Relaxed structures: P63/mmc Ru(0001) on Fd-3m Bi2Ir2O7(111)

7 cells of Ru(0001) on 1 of Bi2Ir2O7(111), with [41-50] along [10-1]; the film is strained by +2.1% and +2.1% in the plane and −0.9% along its normal. The learned potential PET-MAD placed the film on the substrate, for up to three pairs of terminations. DFT then relaxed up to 6 Å on each side of the interface, with the rest of the substrate held and the rest of the film rigid, and the same atoms of each slab alone.

The interface (8 Bi, 8 Ir, 28 O and 42 Ru atoms), relaxed in r2SCAN+rVV10:
86
Lattice="7.2885 0 0 -3.6443 6.3121 0 0 0 35.84" pbc="T T F"
O 5.1 1.214 6.582
O 2.144 1.284 6.583
O 3.677 3.814 6.582
O -0.005 4.208 6.606
Bi 0.218 2.15 7.419
Bi -1.895 5.047 7.421
Bi 1.667 5.424 7.422
Ir 3.645 2.105 7.488
O 7.282 0 8.216
O 3.675 0.382 8.54
O 2.135 2.935 8.542
O 5.115 2.998 8.54
O 0.002 2.479 9.975
O -1.498 5.068 9.972
O 1.493 5.076 9.975
Bi -0.001 0.004 10.395
Ir -1.819 3.157 10.48
Ir 1.821 3.159 10.481
Ir -0.001 6.309 10.482
O 2.145 1.242 10.971
O 5.142 1.236 10.971
O 3.647 3.835 10.966
O -1.48 3.328 12.445
O 1.503 3.362 12.446
O -0.012 5.931 12.447
O -3.641 6.31 12.751
Ir 0.002 4.207 13.441
Bi 1.83 1.028 13.46
Bi 5.482 1.07 13.454
Bi 3.621 4.212 13.459
O 3.642 2.104 14.423
O 0.013 2.45 14.417
O -1.521 5.077 14.416
O 1.521 5.089 14.417
O 1.527 0.873 15.924
O 5.768 0.88 15.926
O 3.643 4.55 15.925
Ir 0.011 2.082 16.455
Bi 3.649 2.1 16.504
Ir -1.84 5.26 16.454
Ir 1.837 5.274 16.455
O -1.522 3.303 16.806
O 1.548 3.334 16.805
O -0.016 5.978 16.804
Ru 5.782 0.273 18.844
Ru 0.993 1.173 18.849
Ru -1.102 2.925 18.779
Ru 1.668 3.896 18.779
Ru 4.167 4.866 18.845
Ru -0.556 5.804 18.779
Ru 3.645 2.103 19.066
Ru 2.578 0.858 20.941
Ru 5.261 1.8 20.942
Ru 0.533 2.713 20.872
Ru 3.105 3.654 20.942
Ru -1.556 4.497 20.872
Ru 1.033 5.411 20.872
Ru -3.641 6.309 20.871
Ru 5.726 0.282 22.996
Ru 1.031 1.21 22.995
Ru 3.648 2.101 23.016
Ru -1.028 3.011 23.008
Ru 1.556 3.912 23.007
Ru 4.184 4.814 22.997
Ru -0.518 5.698 23.009
Ru 2.607 0.9 25.12
Ru 5.21 1.801 25.12
Ru 0.524 2.703 25.12
Ru 3.128 3.605 25.12
Ru -1.558 4.507 25.12
Ru 1.045 5.408 25.12
Ru -3.64 6.31 25.12
Ru 5.729 0.299 27.252
Ru 1.044 1.2 27.252
Ru 3.647 2.102 27.252
Ru -1.039 3.004 27.252
Ru 1.564 3.906 27.252
Ru 4.167 4.807 27.252
Ru -0.518 5.709 27.252
Ru 0.003 -0.001 29.281
Ru 2.606 0.901 29.281
Ru 5.21 1.803 29.281
Ru 0.524 2.705 29.281
Ru 3.127 3.606 29.281
Ru -1.558 4.508 29.281
Ru 1.045 5.41 29.281

The slab of Fd-3m Bi2Ir2O7(111) alone (8 Bi, 8 Ir and 28 O atoms), relaxed in r2SCAN+rVV10:
44
Lattice="7.2885 0 0 -3.6443 6.3121 0 0 0 24" pbc="T T F"
O 5.1 1.214 6.871
O 2.144 1.284 6.872
O 3.677 3.814 6.871
O -0.005 4.208 6.895
Bi 0.218 2.15 7.707
Bi -1.895 5.047 7.71
Bi 1.667 5.424 7.711
Ir 3.645 2.105 7.777
O 7.282 0 8.504
O 3.675 0.382 8.829
O 2.135 2.935 8.83
O 5.115 2.998 8.829
O 0.002 2.479 10.264
O -1.498 5.068 10.261
O 1.493 5.076 10.264
Bi -0.001 0.004 10.684
Ir -1.819 3.157 10.769
Ir 1.821 3.159 10.77
Ir -0.001 6.309 10.771
O 2.145 1.242 11.26
O 5.142 1.236 11.259
O 3.647 3.835 11.255
O -1.489 3.328 12.739
O 1.509 3.352 12.742
O -0.006 5.939 12.742
O -3.637 6.308 13.093
Bi 1.848 1.061 13.745
Bi 5.449 1.067 13.729
Ir 0.003 4.207 13.735
Bi 3.643 4.182 13.745
O 0.006 2.427 14.661
O -1.537 5.096 14.661
O 1.545 5.094 14.66
O 3.648 2.103 14.813
O 1.546 0.886 16.169
O 5.753 0.888 16.175
O 3.649 4.532 16.165
Ir 0.008 2.171 16.576
Ir -1.761 5.224 16.574
Ir 1.769 5.222 16.575
Bi 3.668 2.088 16.906
O -1.468 3.354 17.073
O 1.475 3.359 17.075
O 0.005 5.903 17.075

The strained slab of P63/mmc Ru(0001) alone (42 Ru atoms), relaxed in r2SCAN+rVV10:
42
Lattice="7.2885 0 0 -3.6443 6.3121 0 0 0 24" pbc="T T F"
Ru 5.725 0.304 6.811
Ru 1.04 1.205 6.811
Ru 3.643 2.107 6.811
Ru -1.043 3.009 6.811
Ru 1.56 3.911 6.811
Ru 4.163 4.812 6.811
Ru -0.522 5.714 6.811
Ru 7.287 0 8.82
Ru 2.602 0.902 8.82
Ru 5.205 1.804 8.82
Ru 0.519 2.706 8.82
Ru 3.123 3.607 8.82
Ru -1.563 4.509 8.82
Ru 1.04 5.411 8.82
Ru 5.727 0.301 10.927
Ru 1.042 1.203 10.927
Ru 3.644 2.104 10.927
Ru -1.041 3.006 10.927
Ru 1.562 3.908 10.927
Ru 4.165 4.81 10.927
Ru -0.52 5.711 10.927
Ru 2.606 0.899 13.046
Ru 5.209 1.801 13.046
Ru 0.523 2.703 13.046
Ru 3.126 3.605 13.046
Ru -1.559 4.506 13.046
Ru 1.044 5.408 13.046
Ru -3.642 6.31 13.046
Ru 5.728 0.298 15.177
Ru 1.042 1.2 15.177
Ru 3.646 2.102 15.177
Ru -1.04 3.004 15.177
Ru 1.563 3.905 15.177
Ru 4.166 4.807 15.177
Ru -0.519 5.709 15.177
Ru 2.605 0.901 17.207
Ru 5.208 1.803 17.207
Ru 0.523 2.704 17.207
Ru 3.126 3.606 17.207
Ru -1.56 4.508 17.207
Ru 1.043 5.41 17.207
Ru -3.642 6.311 17.207

The interface (8 Bi, 8 Ir, 28 O and 42 Ru atoms), relaxed in r2SCAN+rVV10:
86
Lattice="7.2885 0 0 -3.6443 6.3121 0 0 0 35.84" pbc="T T F"
O -0.002 2.513 6.572
O -1.47 5.064 6.551
O 1.465 5.062 6.563
Bi 7.248 0.003 6.754
Ir -1.765 3.204 7.075
Ir 1.763 3.192 7.078
Ir -0.009 6.251 7.076
O 2.09 1.215 7.471
O 5.198 1.209 7.457
O 3.639 3.91 7.457
O 7.28 0.002 8.853
O -1.527 3.326 8.997
O 1.529 3.33 8.997
O 0.001 5.975 8.995
Bi 1.783 1.033 9.946
Ir -0.001 4.21 9.943
Bi 5.498 1.038 9.955
Bi 3.639 4.251 9.959
O 3.636 2.106 10.582
O 0 2.464 10.957
O -1.509 5.082 10.96
O 1.511 5.082 10.958
O 1.508 0.878 12.444
O 5.776 0.871 12.441
O 3.648 4.572 12.44
Ir -0.013 2.11 12.93
Bi 3.638 2.103 12.92
Ir -1.813 5.271 12.931
Ir 1.825 5.252 12.93
O -1.523 3.35 13.412
O 1.507 3.324 13.41
O 0.014 5.96 13.41
O -0.091 1.759 14.867
O 2.173 5.36 14.865
O -2.079 5.518 14.867
O 3.642 2.108 15.294
Ir 0 0.005 15.817
Bi -1.791 3.166 15.968
Bi 1.799 3.191 15.966
Bi -0.016 6.289 15.979
O 5.711 0.718 16.808
O 1.407 1.016 16.808
O 3.813 4.592 16.808
O 0.001 4.207 17.554
Ru 5.735 0.382 18.839
Ru 1.108 1.161 18.837
Ru 4.092 4.779 18.837
Ru 3.65 2.104 18.892
Ru -1.068 3.003 18.865
Ru 1.579 3.893 18.866
Ru -0.513 5.736 18.865
Ru 4.16 0.605 20.887
Ru -0.506 1.512 20.878
Ru 2.087 2.41 20.887
Ru 4.684 3.305 20.888
Ru 0 4.209 20.945
Ru 2.591 5.118 20.879
Ru -2.085 6 20.877
Ru 5.736 0.307 22.995
Ru 1.039 1.192 22.994
Ru 3.643 2.106 22.986
Ru -1.046 2.996 22.991
Ru 1.573 3.913 22.992
Ru 4.155 4.819 22.994
Ru -0.532 5.723 22.99
Ru 4.163 0.603 25.113
Ru -0.522 1.505 25.113
Ru 2.081 2.406 25.113
Ru 4.684 3.308 25.113
Ru -0.001 4.21 25.113
Ru 2.602 5.112 25.113
Ru -2.084 6.013 25.113
Ru 5.725 0.304 27.244
Ru 1.039 1.206 27.244
Ru 3.642 2.107 27.244
Ru -1.043 3.009 27.244
Ru 1.56 3.911 27.244
Ru 4.163 4.812 27.244
Ru -0.523 5.714 27.244
Ru 4.164 0.604 29.274
Ru -0.521 1.506 29.274
Ru 2.082 2.408 29.274
Ru 4.685 3.309 29.274
Ru -0.001 4.211 29.274
Ru 2.603 5.113 29.274
Ru -2.083 6.015 29.274

The slab of Fd-3m Bi2Ir2O7(111) alone (8 Bi, 8 Ir and 28 O atoms), relaxed in r2SCAN+rVV10:
44
Lattice="7.2885 0 0 -3.6443 6.3121 0 0 0 24" pbc="T T F"
O -0.002 2.513 6.88
O -1.47 5.064 6.859
O 1.465 5.062 6.871
Bi 7.248 0.003 7.062
Ir -1.765 3.204 7.384
Ir 1.763 3.192 7.386
Ir -0.009 6.251 7.385
O 2.09 1.215 7.779
O 5.198 1.209 7.765
O 3.639 3.91 7.765
O 7.28 0.002 9.161
O -1.527 3.326 9.306
O 1.529 3.33 9.306
O 0.001 5.975 9.303
Bi 1.783 1.033 10.254
Bi 5.498 1.038 10.264
Ir -0.001 4.21 10.251
Bi 3.639 4.251 10.267
O 3.636 2.106 10.89
O 0 2.464 11.265
O -1.509 5.082 11.268
O 1.511 5.082 11.266
O 1.498 0.859 12.759
O 5.801 0.864 12.75
O 3.643 4.589 12.754
Ir 0.003 2.108 13.245
Ir -1.818 5.26 13.245
Ir 1.821 5.259 13.246
Bi 3.645 2.098 13.288
O -1.493 3.341 13.755
O 1.503 3.347 13.756
O -0.004 5.939 13.755
O -0.023 1.739 15.186
O 2.154 5.421 15.185
O -2.125 5.468 15.185
O 3.645 2.101 15.419
Ir -0.001 0.001 16.201
Bi -1.673 2.978 16.28
Bi 1.902 3.376 16.277
Bi -0.233 6.274 16.288
O -0.001 4.207 17.037
O 1.488 0.809 17.142
O 5.846 0.882 17.139
O 3.607 4.618 17.136
